Relaxed structures from a DFT study of the intrinsic stacking fault on (111) in a random zinc-blende Cd0.75Mg0.25Te alloy

They can include metastable forms and reference structures, such as a clean host or a free molecule. Learned potentials proposed many of the starting structures, and made any amorphous part.

The alloy (54 Cd, 18 Mg and 72 Te atoms), relaxed in r2SCAN:
144
Lattice="13.8613 -8.0028 0 0 16.0056 0 -2.3102 1.3338 22.6494" pbc="T T T"
Cd 9.234 -5.318 0.475
Mg 6.95 -1.332 0.48
Mg 11.529 -1.318 0.484
Mg 9.244 2.641 0.492
Cd -0.003 2.669 0.483
Cd 4.633 2.656 0.483
Cd 2.303 6.673 0.489
Cd 6.934 6.663 0.492
Cd 11.552 6.662 0.496
Cd -0.007 10.675 0.497
Cd 4.622 10.686 0.491
Cd 2.319 14.663 0.493
Te 6.967 -1.318 3.288
Te 11.521 -1.308 3.293
Te 9.275 2.644 3.301
Te -0.003 2.663 3.323
Te 4.628 2.662 3.324
Te 11.552 6.636 3.338
Te 2.306 6.676 3.33
Te 6.927 6.664 3.334
Te 0 10.708 3.342
Te 4.592 10.693 3.332
Te 9.234 10.672 3.316
Te 2.319 14.639 3.336
Mg 9.24 0.006 4.249
Mg 11.543 3.988 4.245
Cd 6.923 -3.986 4.264
Cd 11.547 -3.982 4.255
Cd 4.635 -0.015 4.264
Cd 2.312 4 4.271
Cd 6.956 3.985 4.267
Cd -0.017 8.015 4.259
Cd 4.62 8.014 4.284
Cd 9.247 8.002 4.272
Mg 2.303 12.002 4.266
Cd 0.005 15.996 4.268
Te 11.551 4.003 7.049
Te 11.548 -3.995 7.092
Te 0.007 0 7.105
Te 4.655 0.006 7.104
Te 9.211 0.015 7.052
Te 2.32 4 7.107
Te 6.94 3.968 7.107
Te 0.022 8.019 7.1
Te 4.621 8.034 7.127
Te 9.211 8.02 7.11
Te 2.306 11.969 7.068
Te 6.923 11.975 7.103
Cd 9.229 -2.654 8.025
Mg 6.942 1.326 8.036
Cd 11.539 1.331 8.017
Cd 0.001 5.341 8.04
Cd 4.638 5.345 8.041
Cd 9.248 5.337 8.036
Mg 2.312 9.338 8.026
Mg 6.925 9.336 8.037
Cd 11.547 9.337 8.046
Cd 0.003 13.324 8.04
Cd 4.607 13.33 8.033
Cd 2.326 1.326 8.058
Te 6.905 1.353 10.833
Te 2.307 9.334 10.824
Te 6.93 9.338 10.836
Te 9.232 -2.669 10.864
Te 2.343 1.314 10.901
Te 11.549 1.333 10.855
Te 0 5.32 10.877
Te 4.634 5.301 10.883
Te 9.281 5.355 10.875
Te 11.555 9.302 10.884
Te 0.002 13.373 10.883
Te 4.58 13.354 10.874
Cd 6.916 -1.322 11.794
Cd 11.548 -1.335 11.817
Cd 0.008 2.647 11.828
Mg 4.625 2.659 11.802
Cd 9.23 2.67 11.796
Cd 2.32 6.669 11.801
Cd 6.941 6.67 11.81
Mg 11.564 6.663 11.821
Cd 0.005 10.681 11.796
Cd 4.616 10.67 11.799
Cd 9.242 10.664 11.82
Mg 2.3 14.673 11.814
Te 2.274 -1.307 14.617
Te 6.924 -1.332 14.631
Te 4.619 2.667 14.601
Te 9.245 2.672 14.633
Te 2.309 6.667 14.637
Te 11.555 6.711 14.624
Te -0.001 10.676 14.634
Te 4.616 10.675 14.636
Te 11.543 -1.369 14.656
Te -0.035 2.647 14.672
Te 6.966 6.687 14.651
Te 9.265 10.653 14.664
Cd 6.94 -4.005 15.583
Mg 11.545 -4.009 15.577
Cd 4.606 0.002 15.585
Cd 9.239 0.001 15.587
Cd 2.302 3.987 15.573
Cd 6.924 4.004 15.58
Cd 11.55 4.029 15.576
Cd -0.01 8.003 15.58
Cd 4.627 7.999 15.58
Mg 9.257 8.003 15.571
Cd 2.309 12.027 15.588
Mg -0.007 16.004 15.582
Te 6.899 -3.98 18.425
Te 11.54 -4.003 18.378
Te 4.654 -0.019 18.426
Te 9.208 0.025 18.425
Te 2.314 3.986 18.412
Te 6.933 3.959 18.418
Te 11.581 4.023 18.417
Te -0.006 8.01 18.417
Te 4.618 7.998 18.416
Te 9.241 7.996 18.371
Te 2.313 12.048 18.431
Te 0.005 15.969 18.382
Cd -0.007 5.328 19.349
Cd 6.94 9.34 19.348
Cd 11.558 9.327 19.342
Mg 4.614 -2.661 19.361
Cd 9.237 -2.661 19.358
Cd 2.314 1.308 19.354
Mg 6.919 1.329 19.379
Cd 11.539 1.346 19.366
Cd 4.629 5.324 19.366
Cd 9.239 5.331 19.354
Cd 2.31 9.358 19.353
Mg 0.006 13.342 19.352
Te 4.616 -2.628 22.167
Te 9.243 -2.627 22.202
Te 2.341 1.307 22.2
Te 6.926 1.334 22.188
Te 11.516 1.323 22.211
Te 0.008 5.332 22.188
Te 4.658 5.314 22.21
Te 9.207 5.316 22.198
Te 2.312 9.343 22.196
Te 6.935 9.343 22.189
Te 11.555 9.331 22.184
Te -0.01 13.333 22.152

The alloy (54 Cd, 18 Mg and 72 Te atoms), relaxed in r2SCAN:
144
Lattice="13.8613 -8.0028 0 0 16.0056 0 0 -2.6676 22.6492" pbc="T T T"
Mg 9.249 -5.324 0.482
Mg 13.847 -5.328 0.489
Cd 2.305 -1.337 0.478
Cd 6.948 -1.347 0.473
Mg 11.545 -1.348 0.49
Cd 4.614 2.668 0.489
Cd 9.244 2.652 0.489
Cd 2.298 6.667 0.501
Cd 6.937 6.677 0.497
Cd 11.555 6.683 0.481
Cd 0.003 10.668 0.493
Cd 4.63 10.677 0.493
Te 9.275 -5.32 3.29
Te 13.834 -5.313 3.297
Te 11.584 -1.356 3.299
Te 2.308 -1.339 3.319
Te 6.941 -1.34 3.315
Te 4.616 2.672 3.33
Te 9.239 2.659 3.33
Te 2.309 6.704 3.347
Te 6.903 6.687 3.339
Te 11.548 6.668 3.322
Te 0.003 10.637 3.335
Te 4.631 10.642 3.335
Mg 11.551 -3.995 4.246
Mg 13.852 -0.013 4.244
Cd 6.947 -4.013 4.265
Cd 0 0.016 4.259
Cd 4.626 -0.005 4.267
Cd 9.266 -0.018 4.268
Cd 2.294 4.011 4.263
Cd 6.932 4.007 4.285
Cd 11.559 3.996 4.271
Mg 4.613 8.002 4.264
Cd 9.235 8.017 4.265
Cd 2.316 11.996 4.268
Te 0 8.004 7.048
Te 6.966 -3.995 7.105
Te 11.522 -3.986 7.05
Te -0.001 0.004 7.095
Te 4.632 -0.004 7.102
Te 9.25 -0.036 7.107
Te 2.334 4.016 7.103
Te 6.933 4.029 7.128
Te 11.522 4.016 7.109
Te 4.616 7.968 7.066
Te 9.235 7.972 7.105
Te 2.318 12.003 7.105
Cd 11.54 -6.655 8.024
Mg 9.254 -2.677 8.037
Cd 13.85 -2.67 8.016
Cd 2.315 1.338 8.04
Cd 6.949 1.34 8.042
Cd 11.558 1.333 8.037
Mg 4.624 5.337 8.024
Mg 9.236 5.333 8.036
Cd 13.857 5.333 8.045
Cd 2.313 9.321 8.04
Cd 6.917 9.328 8.032
Cd 4.637 -2.676 8.059
Te 9.214 -2.645 10.835
Te 4.617 5.335 10.823
Te 9.239 5.338 10.836
Te 11.541 -6.668 10.862
Te 4.652 -2.685 10.902
Te 13.858 -2.666 10.855
Te 2.311 1.32 10.876
Te 6.944 1.301 10.884
Te 11.589 1.354 10.877
Te 2.311 9.373 10.883
Te 6.888 9.356 10.873
Te 0.002 13.304 10.884
Cd 9.224 -5.322 11.793
Cd 13.858 -5.335 11.813
Cd 2.317 -1.354 11.828
Mg 6.934 -1.342 11.806
Cd 11.54 -1.331 11.799
Cd 4.63 2.67 11.799
Cd 9.25 2.67 11.811
Cd 2.314 6.681 11.795
Cd 6.926 6.672 11.798
Cd 11.551 6.664 11.818
Mg 0.011 10.666 11.822
Mg 4.609 10.674 11.815
Te 9.233 -5.334 14.63
Te 6.929 -1.335 14.606
Te 11.555 -1.333 14.637
Te 4.623 2.666 14.635
Te 2.311 6.672 14.634
Te 6.927 6.676 14.635
Te 0.002 10.71 14.625
Te 4.582 10.696 14.618
Te 13.856 -5.372 14.651
Te 2.274 -1.357 14.673
Te 9.278 2.685 14.652
Te 11.577 6.651 14.661
Mg 13.855 -8.01 15.576
Cd 6.915 -4.002 15.588
Cd 11.552 -4.006 15.586
Cd 4.609 -0.012 15.571
Cd 9.234 0.002 15.582
Cd 2.302 3.998 15.579
Cd 6.94 4 15.578
Mg 11.567 4.003 15.574
Cd 0.002 8.028 15.576
Cd 4.619 8.024 15.588
Cd 9.253 7.999 15.58
Mg 2.3 12 15.584
Te 13.848 -7.998 18.377
Te 6.96 -4.021 18.43
Te 11.52 -3.984 18.425
Te 4.615 -0.007 18.41
Te 9.241 -0.037 18.421
Te 2.304 4.006 18.415
Te 6.93 4.005 18.414
Te 11.548 4.004 18.375
Te 0.032 8.024 18.417
Te 4.622 8.049 18.431
Te 9.212 8.027 18.421
Te 2.307 11.967 18.384
Cd 4.619 -2.688 19.341
Cd 11.551 1.334 19.346
Cd 4.617 5.358 19.349
Cd 0.005 13.337 19.347
Cd 11.546 -6.664 19.375
Mg 9.231 -2.673 19.365
Cd 13.85 -2.658 19.36
Cd 2.298 1.33 19.365
Cd 6.934 1.329 19.356
Cd 9.247 5.345 19.359
Mg 2.316 9.341 19.358
Mg 6.925 9.341 19.361
Te 11.551 -6.669 22.225
Te 4.628 -2.675 22.184
Te 9.277 -2.689 22.169
Te 13.827 -2.686 22.204
Te 2.276 1.319 22.208
Te 6.933 1.335 22.197
Te 11.552 1.341 22.189
Te 4.612 5.333 22.19
Te 9.242 5.373 22.202
Te 2.313 9.331 22.161
Te 6.963 9.313 22.167
Te 0.004 13.377 22.189

The alloy (54 Cd, 18 Mg and 72 Te atoms), relaxed in r2SCAN:
144
Lattice="13.8613 -8.0028 0 0 16.0056 0 2.3102 1.3338 22.6492" pbc="T T T"
Cd 13.862 -5.327 0.481
Cd 6.943 -1.342 0.489
Mg 11.557 -1.322 0.483
Cd 4.615 2.667 0.482
Cd 9.255 2.652 0.48
Mg 13.87 2.655 0.491
Mg 2.294 6.68 0.489
Cd 6.926 6.674 0.49
Cd 11.555 6.662 0.49
Cd 4.609 10.676 0.496
Cd 9.237 10.68 0.49
Cd 2.306 14.655 0.492
Te 13.857 -5.337 3.322
Te 6.942 -1.366 3.331
Te 11.585 -1.318 3.291
Te 13.897 2.647 3.3
Te 4.618 2.663 3.323
Te 9.25 2.66 3.322
Te 2.283 6.693 3.297
Te 6.927 6.675 3.331
Te 11.548 6.663 3.332
Te 4.619 10.709 3.341
Te 9.21 10.689 3.332
Te 2.31 14.636 3.334
Mg 13.861 0.007 4.246
Mg 2.302 11.991 4.248
Cd 11.542 -3.988 4.263
Cd 4.626 -0.012 4.263
Cd 9.256 -0.015 4.267
Cd 2.307 4.018 4.259
Cd 6.935 3.998 4.269
Cd 11.577 3.984 4.267
Cd 4.605 8.016 4.26
Cd 9.242 8.012 4.286
Cd 13.868 7.998 4.274
Mg 6.923 12.003 4.264
Te 11.544 -4.032 7.103
Te 4.629 -0.001 7.101
Te 9.276 0.006 7.106
Te 13.832 0.015 7.05
Te 2.309 4.008 7.095
Te 6.942 4 7.105
Te 11.561 3.967 7.106
Te 4.644 8.02 7.101
Te 9.244 8.033 7.128
Te 13.833 8.019 7.112
Te 2.311 12.006 7.05
Te 6.927 11.97 7.066
Cd 9.228 -2.677 8.033
Cd 13.849 -2.654 8.024
Cd 2.308 1.333 8.045
Mg 11.564 1.326 8.036
Cd 4.624 5.342 8.039
Cd 9.26 5.343 8.042
Cd 13.869 5.335 8.038
Cd 2.298 9.333 8.016
Mg 6.934 9.339 8.024
Mg 11.547 9.336 8.038
Cd 4.624 13.325 8.039
Cd 6.946 1.326 8.059
Te 11.523 1.354 10.834
Te 6.926 9.334 10.822
Te 11.549 9.338 10.838
Te 9.199 -2.65 10.874
Te 13.85 -2.668 10.863
Te 2.312 1.299 10.883
Te 6.961 1.314 10.902
Te 4.62 5.32 10.876
Te 9.253 5.301 10.884
Te 13.898 5.354 10.877
Te 2.305 9.336 10.855
Te 4.62 13.373 10.882
Cd 13.861 -5.342 11.82
Mg 6.919 -1.333 11.814
Cd 11.534 -1.322 11.795
Cd 4.626 2.646 11.828
Mg 9.244 2.659 11.805
Cd 13.848 2.67 11.797
Cd 2.305 6.667 11.815
Cd 6.939 6.669 11.8
Cd 11.559 6.67 11.812
Cd 4.624 10.681 11.792
Cd 9.235 10.671 11.799
Mg 2.321 14.665 11.821
Te 6.896 -1.308 14.617
Te 11.548 -1.329 14.633
Te 9.242 2.67 14.605
Te 13.866 2.672 14.635
Te 6.932 6.669 14.636
Te 4.622 10.676 14.63
Te 9.238 10.679 14.635
Te 2.315 14.713 14.623
Te 13.89 -5.352 14.663
Te 4.586 2.645 14.672
Te 2.306 6.634 14.653
Te 11.586 6.689 14.653
Cd 11.565 -4.004 15.579
Mg 4.614 -0.005 15.582
Cd 9.227 0.003 15.585
Cd 13.866 0.002 15.588
Mg 2.308 3.995 15.579
Cd 6.921 3.989 15.571
Cd 11.547 4.007 15.585
Cd 4.612 8.004 15.578
Cd 9.247 8.004 15.58
Mg 13.878 8.003 15.572
Cd 2.313 12.03 15.574
Cd 6.928 12.025 15.59
Te 11.521 -3.98 18.42
Te 4.622 -0.042 18.382
Te 9.271 -0.018 18.426
Te 13.835 0.025 18.426
Te 2.301 4.003 18.381
Te 6.927 3.99 18.41
Te 11.555 3.965 18.424
Te 4.614 8.013 18.415
Te 9.233 8.006 18.417
Te 13.86 7.997 18.372
Te 2.344 12.023 18.415
Te 6.928 12.046 18.433
Mg 9.233 -2.663 19.348
Cd 2.317 1.326 19.338
Cd 6.929 1.31 19.346
Cd 11.559 9.343 19.348
Cd 13.856 -2.661 19.361
Mg 11.541 1.329 19.365
Cd 4.612 5.333 19.359
Cd 9.245 5.329 19.354
Cd 13.866 5.332 19.357
Cd 2.301 9.349 19.376
Cd 6.926 9.36 19.367
Mg 4.625 13.341 19.363
Te 9.23 -2.674 22.151
Te 13.859 -2.631 22.204
Te 2.313 1.338 22.179
Te 6.93 1.324 22.191
Te 11.58 1.31 22.169
Te 9.25 5.331 22.194
Te 13.898 5.315 22.201
Te 4.619 5.374 22.201
Te 2.307 9.34 22.227
Te 6.898 9.326 22.212
Te 11.555 9.339 22.19
Te 4.587 13.317 22.166

The alloy (54 Cd, 18 Mg and 72 Te atoms), relaxed in r2SCAN:
144
Lattice="13.8613 -8.0028 0 0 16.0056 0 0 -2.6676 22.6495" pbc="T T T"
Cd 11.554 -6.648 0.482
Cd 4.633 -2.681 0.467
Mg 9.246 -2.66 0.475
Mg 13.851 -2.659 0.498
Cd 2.309 1.342 0.472
Cd 6.951 1.319 0.474
Mg 11.542 1.321 0.483
Cd 4.611 5.336 0.483
Cd 9.248 5.33 0.474
Cd 2.294 9.334 0.489
Cd 6.935 9.355 0.482
Cd -0.001 13.328 0.469
Te 11.548 -6.632 3.328
Te 4.628 -2.676 3.307
Te 9.271 -2.687 3.278
Te 13.831 -2.65 3.306
Te 2.314 1.343 3.315
Te 6.946 1.333 3.318
Te 11.583 1.315 3.288
Te 9.245 5.336 3.314
Te 4.62 5.368 3.327
Te 2.308 9.301 3.335
Te 6.903 9.323 3.326
Te 0.005 13.336 3.31
Mg 0 7.997 4.241
Cd 13.857 -7.997 4.26
Cd 6.949 -4.002 4.261
Mg 11.556 -3.988 4.251
Cd 4.626 -0.002 4.262
Cd 9.262 -0.014 4.259
Cd 2.299 4.02 4.261
Cd 6.927 4.005 4.277
Cd 11.556 3.986 4.261
Mg 4.614 8.01 4.26
Cd 9.241 8.011 4.267
Cd 2.316 11.987 4.258
Te 0.004 8.005 7.049
Te 13.858 -8.005 7.1
Te 6.965 -3.99 7.104
Te 11.525 -3.987 7.058
Te 4.628 -0.002 7.102
Te 9.249 -0.032 7.101
Te 2.332 4.017 7.104
Te 6.931 4.026 7.123
Te 11.523 4.01 7.102
Te 4.618 7.974 7.066
Te 9.235 7.971 7.11
Te 2.318 12.003 7.1
Cd 11.541 -6.658 8.03
Mg 9.255 -2.673 8.031
Cd 13.851 -2.668 8.021
Cd 2.31 1.337 8.04
Cd 6.946 1.339 8.042
Cd 11.56 1.329 8.036
Mg 4.624 5.34 8.016
Mg 9.236 5.328 8.028
Cd 13.856 5.326 8.047
Cd 2.315 9.325 8.043
Cd 6.919 9.334 8.033
Cd 4.634 -2.674 8.059
Te 9.214 -2.646 10.831
Te 4.618 5.334 10.817
Te 9.24 5.334 10.83
Te 11.54 -6.67 10.867
Te 4.651 -2.686 10.901
Te 13.859 -2.667 10.859
Te 2.309 1.318 10.876
Te 6.942 1.299 10.883
Te 11.589 1.351 10.875
Te 2.312 9.371 10.885
Te 6.89 9.355 10.873
Te 0.001 13.3 10.885
Cd 9.225 -5.321 11.795
Cd 13.858 -5.337 11.817
Cd 2.315 -1.355 11.826
Mg 6.934 -1.343 11.804
Cd 11.538 -1.333 11.799
Cd 4.629 2.67 11.796
Cd 9.25 2.668 11.808
Cd 2.318 6.679 11.795
Cd 6.927 6.669 11.793
Cd 11.549 6.66 11.819
Mg 0.011 10.661 11.822
Mg 4.61 10.673 11.814
Te 9.234 -5.33 14.632
Te 6.928 -1.332 14.604
Te 11.555 -1.329 14.637
Te 4.62 2.669 14.633
Te 9.276 2.686 14.648
Te 2.312 6.675 14.634
Te 6.928 6.678 14.631
Te 0.003 10.71 14.625
Te 4.585 10.699 14.616
Te 13.855 -5.369 14.655
Te 2.273 -1.356 14.671
Te 11.576 6.651 14.662
Mg 13.855 -8.009 15.576
Cd 6.916 -3.998 15.587
Cd 11.552 -4 15.589
Cd 4.607 -0.01 15.569
Cd 9.233 0.004 15.582
Cd 2.301 4.002 15.58
Cd 6.938 4.002 15.574
Mg 11.566 4 15.571
Cd 0.002 8.028 15.578
Cd 4.621 8.027 15.586
Cd 9.253 8.001 15.581
Mg 2.301 12.001 15.581
Te 13.849 -8.003 18.378
Te 6.96 -4.021 18.429
Te 11.519 -3.979 18.427
Te 4.611 -0.009 18.408
Te 9.238 -0.04 18.421
Te 2.303 4.009 18.416
Te 6.928 4.002 18.41
Te 11.548 3.992 18.371
Te 0.031 8.02 18.419
Te 4.625 8.048 18.429
Te 9.214 8.024 18.422
Te 2.31 11.964 18.381
Cd 4.619 -2.689 19.337
Cd 6.93 1.327 19.348
Cd 11.549 1.327 19.348
Cd 9.249 5.341 19.345
Cd 4.618 5.358 19.344
Mg 2.317 9.337 19.349
Cd 0.003 13.33 19.334
Cd 11.549 -6.663 19.362
Mg 9.228 -2.673 19.369
Cd 13.849 -2.66 19.368
Cd 2.296 1.331 19.359
Mg 6.927 9.341 19.354
Te 2.315 9.329 22.149
Te 11.555 -6.628 22.204
Te 4.622 -2.668 22.176
Te 9.275 -2.689 22.172
Te 13.828 -2.684 22.212
Te 6.925 1.33 22.185
Te 11.55 1.29 22.189
Te 2.27 1.359 22.198
Te 4.619 5.345 22.182
Te 9.248 5.338 22.183
Te 13.856 5.334 22.171
Te 6.973 9.358 22.156

The alloy (54 Cd, 18 Mg and 72 Te atoms), relaxed in r2SCAN:
144
Lattice="13.8613 -8.0028 0 0 16.0056 0 2.3102 1.3338 22.6493" pbc="T T T"
Mg 9.243 -2.66 0.481
Mg 13.852 -2.66 0.488
Cd 2.308 1.337 0.472
Cd 6.952 1.316 0.467
Mg 11.543 1.32 0.478
Cd 4.61 5.335 0.476
Cd 9.25 5.331 0.484
Cd 13.863 5.324 0.478
Cd 2.29 9.338 0.493
Cd 6.937 9.358 0.479
Cd 11.554 9.353 0.467
Cd 4.633 13.321 0.484
Te 9.21 -2.684 3.286
Te 13.856 -2.632 3.294
Te 2.315 1.333 3.314
Te 6.94 1.325 3.31
Te 11.578 1.313 3.281
Te 4.622 5.345 3.318
Te 9.254 5.338 3.326
Te 13.895 5.317 3.322
Te 11.555 9.34 3.31
Te 2.277 9.354 3.34
Te 6.932 9.374 3.322
Te 4.625 13.297 3.329
Cd 11.548 -3.986 4.255
Cd 4.627 -0.019 4.255
Cd 9.258 -0.011 4.257
Mg 13.858 0 4.251
Cd 2.299 4.01 4.258
Cd 6.935 3.998 4.265
Cd 11.568 3.986 4.262
Cd 4.615 8.021 4.259
Cd 9.238 8.011 4.278
Cd 13.863 7.995 4.267
Mg 2.321 12.002 4.25
Mg 6.934 12.014 4.26
Te 11.544 -4.03 7.098
Te 4.628 -0.002 7.098
Te 9.274 0.008 7.1
Te 13.835 0.013 7.058
Te 2.304 4.002 7.097
Te 6.938 3.999 7.104
Te 11.557 3.969 7.106
Te 4.646 8.019 7.104
Te 9.241 8.03 7.124
Te 13.832 8.014 7.108
Te 2.316 12.008 7.057
Te 6.93 11.976 7.065
Cd 9.232 -2.672 8.032
Cd 13.848 -2.656 8.029
Cd 2.306 1.327 8.046
Mg 11.563 1.326 8.03
Cd 4.619 5.339 8.04
Cd 9.255 5.342 8.043
Cd 13.867 5.332 8.038
Cd 2.302 9.334 8.02
Mg 6.935 9.343 8.018
Mg 11.546 9.335 8.027
Cd 4.628 13.327 8.046
Cd 6.944 1.326 8.057
Te 11.524 1.355 10.83
Te 6.928 9.337 10.818
Te 11.55 9.338 10.829
Te 13.851 -2.668 10.867
Te 9.202 -2.649 10.872
Te 2.313 1.297 10.884
Te 6.962 1.315 10.9
Te 4.619 5.321 10.876
Te 9.252 5.302 10.884
Te 13.899 5.354 10.877
Te 2.307 9.337 10.859
Te 4.624 13.374 10.887
Cd 13.86 -5.344 11.819
Mg 6.923 -1.331 11.814
Cd 11.535 -1.319 11.795
Cd 4.627 2.647 11.826
Mg 9.245 2.66 11.804
Cd 13.848 2.669 11.798
Cd 2.306 6.668 11.817
Cd 6.939 6.673 11.797
Cd 11.559 6.672 11.808
Cd 4.627 10.68 11.796
Cd 9.238 10.671 11.795
Mg 2.321 14.664 11.821
Te 6.895 -1.308 14.616
Te 11.544 -1.331 14.632
Te 9.238 2.669 14.603
Te 13.864 2.67 14.636
Te 6.929 6.668 14.634
Te 11.584 6.686 14.649
Te 4.621 10.675 14.635
Te 9.238 10.677 14.632
Te 2.312 14.71 14.623
Te 13.885 -5.356 14.662
Te 4.582 2.645 14.671
Te 2.303 6.633 14.656
Cd 11.563 -4.005 15.581
Mg 4.611 -0.005 15.577
Cd 9.225 0.003 15.586
Cd 13.861 -0.001 15.589
Mg 2.302 3.993 15.577
Cd 6.918 3.989 15.571
Cd 11.543 4.005 15.583
Cd 4.611 8.002 15.581
Cd 9.246 8.002 15.576
Mg 13.875 8 15.569
Cd 2.31 12.029 15.578
Cd 6.93 12.026 15.587
Te 11.524 -3.979 18.423
Te 4.622 -0.039 18.377
Te 9.272 -0.016 18.427
Te 13.832 0.023 18.427
Te 2.296 4.002 18.379
Te 6.924 3.991 18.41
Te 11.552 3.963 18.422
Te 4.617 8.011 18.418
Te 9.235 8.005 18.412
Te 13.859 7.994 18.369
Te 2.343 12.025 18.419
Te 6.936 12.05 18.43
Cd 2.316 1.325 19.33
Cd 6.93 1.31 19.34
Cd 9.244 5.33 19.349
Cd 11.559 9.342 19.341
Mg 4.629 13.342 19.348
Mg 9.237 -2.66 19.351
Cd 13.858 -2.659 19.366
Mg 11.541 1.329 19.367
Cd 4.608 5.331 19.356
Cd 13.861 5.331 19.352
Cd 2.301 9.347 19.365
Cd 6.928 9.363 19.354
Te 4.627 13.334 22.146
Te 9.281 -2.643 22.152
Te 13.861 -2.627 22.21
Te 2.307 1.327 22.167
Te 6.931 1.326 22.18
Te 11.586 1.31 22.17
Te 9.239 5.331 22.186
Te 13.863 5.294 22.193
Te 4.581 5.355 22.194
Te 2.278 9.321 22.208
Te 11.554 9.335 22.178
Te 6.927 9.35 22.193

The alloy (54 Cd, 18 Mg and 72 Te atoms), relaxed in r2SCAN:
144
Lattice="13.8613 -8.0028 0 0 16.0056 0 -2.3102 1.3338 22.6492" pbc="T T T"
Cd 11.556 -6.654 0.471
Mg 9.243 -2.659 0.481
Cd 2.312 1.337 0.472
Cd 6.955 1.314 0.473
Mg 11.541 1.321 0.493
Mg -0.007 5.343 0.477
Cd 4.613 5.333 0.483
Cd 9.252 5.328 0.488
Cd 2.296 9.34 0.48
Cd 6.936 9.353 0.467
Cd 0.002 13.324 0.485
Cd 4.63 13.324 0.479
Te 11.557 -6.667 3.314
Te 9.235 -2.631 3.286
Te 2.316 1.329 3.314
Te 6.964 1.311 3.317
Te 11.518 1.349 3.3
Te 0.003 5.345 3.281
Te 4.63 5.338 3.326
Te 9.275 5.318 3.331
Te 6.935 9.341 3.308
Te 2.307 9.371 3.323
Te 0.001 13.3 3.331
Te 4.592 13.318 3.322
Cd 11.545 -3.986 4.246
Mg 11.562 3.989 4.247
Cd -0.014 8.015 4.249
Cd 6.935 -3.99 4.262
Cd 4.634 -0.007 4.262
Mg 9.255 -0.003 4.254
Cd 2.307 4.004 4.266
Cd 6.945 3.992 4.267
Cd 4.617 8.012 4.275
Cd 9.245 7.998 4.267
Mg 2.304 12.01 4.262
Cd 0.005 15.989 4.26
Te 11.546 -3.999 7.088
Te 0.006 -0.002 7.102
Te 4.651 0.01 7.106
Te 9.217 0.013 7.06
Te 2.314 4.002 7.104
Te 6.935 3.971 7.111
Te 11.556 4.002 7.054
Te 0.022 8.018 7.094
Te 4.62 8.031 7.122
Te 9.211 8.016 7.108
Te 2.308 11.976 7.067
Te 6.927 11.976 7.105
Cd 9.233 -2.656 8.031
Mg 6.943 1.327 8.03
Cd 11.545 1.33 8.022
Cd -0.004 5.342 8.038
Cd 4.631 5.345 8.044
Cd 9.248 5.333 8.036
Mg 2.312 9.341 8.014
Mg 6.924 9.334 8.029
Cd 11.545 9.334 8.044
Cd 0.005 13.326 8.046
Cd 4.611 13.333 8.033
Cd 2.321 1.329 8.059
Te 6.903 1.355 10.83
Te 2.306 9.336 10.815
Te 6.928 9.338 10.831
Te 9.23 -2.668 10.868
Te 2.34 1.317 10.901
Te 11.548 1.334 10.86
Te -0.003 5.322 10.874
Te 4.629 5.303 10.885
Te 9.278 5.354 10.876
Te 11.552 9.302 10.882
Te 0.001 13.374 10.887
Te 4.58 13.357 10.873
Cd 6.914 -1.319 11.795
Cd 11.547 -1.335 11.819
Cd 0.004 2.649 11.826
Mg 4.624 2.659 11.803
Cd 9.227 2.669 11.798
Cd 2.316 6.673 11.797
Cd 6.938 6.671 11.808
Mg 11.561 6.663 11.82
Cd 0.007 10.681 11.796
Cd 4.615 10.671 11.794
Cd 9.238 10.662 11.82
Mg 2.301 14.675 11.814
Te 2.276 -1.307 14.616
Te 6.926 -1.332 14.633
Te 4.62 2.668 14.602
Te 9.245 2.67 14.636
Te 2.309 6.669 14.634
Te 6.966 6.686 14.648
Te 11.555 6.707 14.623
Te 0.003 10.675 14.635
Te 4.619 10.677 14.632
Te 11.546 -1.371 14.657
Te -0.036 2.646 14.67
Te 9.266 10.65 14.663
Cd 6.943 -4.006 15.583
Mg 11.545 -4.01 15.58
Cd 4.607 0.002 15.585
Cd 9.243 -0.001 15.59
Cd 2.3 3.99 15.569
Cd 6.924 4.005 15.582
Cd 11.553 4.025 15.576
Cd -0.009 8.003 15.582
Cd 4.628 8.001 15.574
Mg 9.257 8 15.569
Cd 2.312 12.027 15.588
Mg -0.007 16.002 15.576
Te 6.9 -3.981 18.424
Te 11.535 -4.002 18.382
Te 4.651 -0.017 18.427
Te 9.21 0.022 18.428
Te 2.304 3.993 18.408
Te 6.929 3.964 18.421
Te 11.582 4.021 18.417
Te -0.011 8.012 18.419
Te 4.615 8.003 18.41
Te 9.238 7.993 18.369
Te 2.314 12.05 18.431
Te 0.001 15.969 18.376
Cd 2.31 1.312 19.338
Cd 6.938 9.339 19.341
Cd 11.555 9.326 19.334
Cd 2.306 9.36 19.346
Mg 0.006 13.344 19.343
Mg 4.615 -2.66 19.356
Cd 9.234 -2.661 19.366
Mg 6.919 1.33 19.364
Cd 11.536 1.346 19.372
Cd -0.012 5.331 19.354
Cd 4.622 5.329 19.353
Cd 9.239 5.33 19.351
Te 0.005 13.337 22.14
Te 4.66 -2.642 22.158
Te 9.24 -2.629 22.21
Te 2.315 1.329 22.178
Te 6.969 1.311 22.166
Te 11.516 1.323 22.217
Te 4.621 5.329 22.19
Te 9.244 5.291 22.191
Te -0.035 5.354 22.192
Te 2.308 9.344 22.184
Te 6.939 9.331 22.178
Te 11.551 9.327 22.172
